Relaxed surfaces of Fe3Ni13 (Im-3m)

Miller indices refer to the conventional cell with roughly a = 7.0 Å. A slab's termination, or an adsorbate's site, needn't be the most stable one. Unless it was free, the lattice is the bulk crystal's, which may come from another functional.

A (111) slab (18 Fe and 78 Ni atoms, net moment 111.1 μB), relaxed in r2SCAN:
96
Lattice="9.9163 0 0 4.9581 8.5877 0 0 0 24.2679" pbc="T T F"
Ni 0 0 7.109
Ni 2.464 -0.001 7.112
Ni 7.452 -0.001 7.112
Ni 1.231 2.134 7.112
Ni 8.685 2.134 7.112
Ni 3.735 2.156 7.137
Ni 6.182 2.156 7.137
Ni 4.958 4.275 7.137
Fe 7.445 4.299 7.1
Ni 9.916 4.291 7.113
Fe 12.387 4.299 7.1
Ni 8.674 6.442 7.113
Ni 11.158 6.442 7.113
Ni 3.725 6.454 7.112
Ni 6.191 6.454 7.112
Fe 9.916 8.578 7.1
Ni 1.235 0.713 9.114
Ni 3.715 0.705 9.101
Ni 6.201 0.705 9.101
Ni 8.681 0.713 9.114
Ni 2.469 2.865 9.101
Ni 4.958 2.863 9.082
Ni 7.448 2.865 9.101
Fe 9.916 2.859 9.08
Ni 3.711 5.017 9.101
Ni 6.205 5.017 9.101
Ni 8.677 5.01 9.107
Ni 11.156 5.01 9.107
Ni 4.958 7.161 9.114
Fe 7.434 7.158 9.08
Ni 9.916 7.156 9.107
Fe 12.398 7.158 9.08
Fe 2.479 1.431 11.126
Ni 4.958 1.44 11.115
Fe 7.437 1.431 11.126
Ni 9.916 1.434 11.13
Ni 3.726 3.574 11.115
Ni 6.19 3.574 11.115
Ni 8.679 3.582 11.122
Ni 11.154 3.582 11.122
Fe 4.958 5.725 11.126
Ni 7.442 5.725 11.122
Ni 9.916 5.725 11.126
Ni 12.391 5.725 11.122
Ni 6.2 7.871 11.13
Ni 8.679 7.868 11.122
Ni 11.153 7.868 11.122
Ni 13.633 7.871 11.13
Ni 0 0 13.142
Ni 2.474 0.001 13.146
Fe 4.958 0 13.142
Ni 7.442 0.001 13.146
Ni 1.238 2.143 13.146
Ni 8.679 2.143 13.146
Fe 2.479 4.294 13.142
Fe 7.437 4.294 13.142
Ni 9.916 4.292 13.138
Ni 3.721 6.445 13.146
Ni 6.195 6.445 13.146
Ni 8.675 6.442 13.138
Ni 11.158 6.442 13.138
Ni 3.726 2.151 13.153
Ni 6.19 2.151 13.153
Ni 4.958 4.285 13.153
Ni 1.24 0.716 15.161
Ni 3.711 0.708 15.167
Ni 6.205 0.708 15.167
Ni 8.677 0.716 15.161
Ni 2.469 2.86 15.167
Ni 4.958 2.863 15.186
Ni 7.448 2.86 15.167
Fe 9.916 2.866 15.188
Ni 3.715 5.02 15.167
Ni 6.201 5.02 15.167
Ni 8.681 5.012 15.154
Ni 11.152 5.012 15.154
Ni 4.958 7.156 15.161
Fe 7.44 7.155 15.188
Ni 9.916 7.152 15.154
Fe 12.392 7.155 15.188
Ni 4.958 1.45 17.131
Ni 3.735 3.569 17.131
Ni 6.182 3.569 17.131
Fe 2.471 1.427 17.168
Fe 7.445 1.427 17.168
Ni 9.916 1.434 17.155
Ni 8.685 3.591 17.156
Ni 11.148 3.591 17.156
Fe 4.958 5.735 17.168
Ni 7.452 5.726 17.156
Ni 9.916 5.725 17.159
Ni 12.38 5.726 17.156
Ni 6.2 7.871 17.155
Ni 8.684 7.859 17.156
Ni 11.149 7.859 17.156
Ni 13.632 7.871 17.155

A (211) slab (12 Fe and 52 Ni atoms, net moment 75.2 μB), relaxed in r2SCAN with the first 24 atoms held:
64
Lattice="6.0724 0 0 0 9.9163 0 0 0 24.881" pbc="T T F"
Fe 0 0 10.652
Ni 0 2.483 10.652
Ni 0 4.958 10.652
Ni 0 7.433 10.652
Ni 2.024 1.237 11.371
Ni 2.021 3.721 11.366
Ni 2.021 6.195 11.366
Ni 2.024 8.679 11.371
Ni 4.045 0 12.086
Fe 4.048 2.479 12.083
Ni 4.052 4.958 12.081
Fe 4.048 7.437 12.083
Ni 0.004 1.237 12.8
Ni 0 3.721 12.795
Ni 0 6.195 12.795
Ni 0.004 8.679 12.8
Ni 2.024 0 13.515
Ni 2.024 2.475 13.515
Fe 2.024 4.958 13.515
Ni 2.024 7.442 13.515
Ni 4.045 1.237 14.229
Ni 4.048 3.721 14.234
Ni 4.048 6.195 14.234
Ni 4.045 8.679 14.229
Ni 2.096 1.228 7.219
Ni 2.055 3.724 7.196
Ni 2.055 6.192 7.196
Ni 2.096 8.689 7.219
Ni 4.046 0 7.825
Ni 4.062 2.471 7.836
Fe 4.029 4.958 7.811
Ni 4.062 7.446 7.836
Ni 6.055 1.241 8.495
Ni 6.051 3.738 8.521
Ni 6.051 6.179 8.521
Ni 6.055 8.676 8.495
Ni 2.015 0 9.239
Fe 2.021 2.481 9.231
Ni 2.008 4.958 9.235
Fe 2.021 7.435 9.231
Ni 4.051 3.722 9.944
Ni 4.051 6.194 9.944
Ni 4.057 1.238 9.957
Ni 4.057 8.679 9.957
Ni 6.059 0 14.928
Fe 6.071 2.482 14.933
Ni 6.061 4.958 14.918
Fe 6.071 7.434 14.933
Ni 2.035 1.242 15.648
Ni 2.038 3.715 15.646
Ni 2.038 6.202 15.646
Ni 2.035 8.674 15.648
Ni 4.059 2.487 16.387
Ni 4.059 7.43 16.387
Fe 4.018 0 16.485
Ni 4.038 4.958 16.468
Ni 6.056 1.254 17.033
Ni 6.064 3.705 17.031
Ni 6.064 6.211 17.031
Ni 6.056 8.663 17.033
Ni 1.925 0 17.694
Fe 2.04 2.463 17.682
Ni 1.951 4.958 17.685
Fe 2.04 7.453 17.682

A (110) slab (9 Fe and 39 Ni atoms, net moment 56 μB), relaxed in r2SCAN with the first 16 atoms held:
48
Lattice="6.0724 0 0 -2.0241 5.7252 0 0 0 27.7771" pbc="T T F"
Fe 0 0 12.028
Ni 4.045 1.434 12.028
Ni 2.024 2.863 12.028
Ni 0.004 4.291 12.028
Ni 2.024 0.719 13.265
Ni 0.004 2.148 13.265
Ni 4.045 3.577 13.265
Ni 2.024 5.006 13.265
Ni 0 0 14.512
Fe 4.048 1.431 14.507
Ni 2.024 2.863 14.503
Fe 0 4.294 14.507
Ni 2.021 0.714 15.749
Ni 0 2.143 15.749
Ni 4.048 3.582 15.749
Ni 2.028 5.011 15.749
Ni 0 0 7.12
Ni 4.063 1.421 7.195
Fe 2.024 2.863 7.191
Ni -0.014 4.304 7.195
Ni 2.019 0.728 8.289
Ni 0.014 2.146 8.289
Ni 4.035 3.579 8.289
Ni 2.029 4.997 8.289
Ni 0 0 9.517
Fe 4.05 1.43 9.557
Ni 2.024 2.863 9.565
Fe -0.002 4.295 9.557
Ni 2.022 0.717 10.799
Ni 0.002 2.145 10.799
Ni 4.047 3.58 10.799
Ni 2.026 5.008 10.799
Ni 0 0 16.983
Ni 4.049 1.431 16.978
Fe 2.024 2.863 16.978
Ni -0.001 4.295 16.978
Ni 2.023 0.714 18.206
Ni -0.001 2.145 18.206
Ni 4.049 3.58 18.206
Ni 2.026 5.011 18.206
Ni 0 0 19.45
Fe 4.036 1.44 19.502
Ni 2.024 2.863 19.471
Fe 0.013 4.285 19.502
Ni 2.02 0.702 20.601
Ni -0.011 2.138 20.601
Ni 4.06 3.587 20.601
Ni 2.029 5.023 20.601

A (100) slab (9 Fe and 39 Ni atoms, net moment 55.9 μB), relaxed in r2SCAN with the first 16 atoms held:
48
Lattice="7.0119 0 0 0 7.0119 0 0 0 22.9079" pbc="T T F"
Ni 1.75 0 10.576
Ni 5.262 0 10.576
Ni 0 1.75 10.576
Ni 3.506 1.756 10.582
Ni 1.756 3.506 10.582
Ni 5.256 3.506 10.582
Ni 0 5.262 10.576
Ni 3.506 5.256 10.582
Fe 0 0 12.332
Fe 3.506 0 12.332
Ni 1.756 1.756 12.332
Ni 5.256 1.756 12.332
Fe 0 3.506 12.332
Ni 3.506 3.506 12.332
Ni 1.756 5.256 12.332
Ni 5.256 5.256 12.332
Ni 3.506 1.753 7.128
Ni 1.753 3.506 7.128
Ni 5.259 3.506 7.128
Ni 3.506 5.259 7.128
Ni 1.768 0 7.163
Ni 5.244 0 7.163
Ni 0 1.768 7.163
Ni 0 5.244 7.163
Ni 0 0 8.772
Fe 3.506 0 8.811
Ni 1.75 1.75 8.825
Ni 5.262 1.75 8.825
Fe 0 3.506 8.811
Fe 3.506 3.506 8.789
Ni 1.75 5.262 8.825
Ni 5.262 5.262 8.825
Ni 1.747 0 14.092
Ni 5.265 0 14.092
Ni 0 1.747 14.092
Ni 3.506 1.753 14.096
Ni 1.753 3.506 14.096
Ni 5.259 3.506 14.096
Ni 0 5.265 14.092
Ni 3.506 5.259 14.096
Ni 0 0 15.814
Fe 3.506 0 15.848
Ni 1.755 1.755 15.767
Ni 5.256 1.755 15.767
Fe 0 3.506 15.848
Ni 1.755 5.256 15.767
Ni 5.256 5.256 15.767
Fe 3.506 3.506 15.862
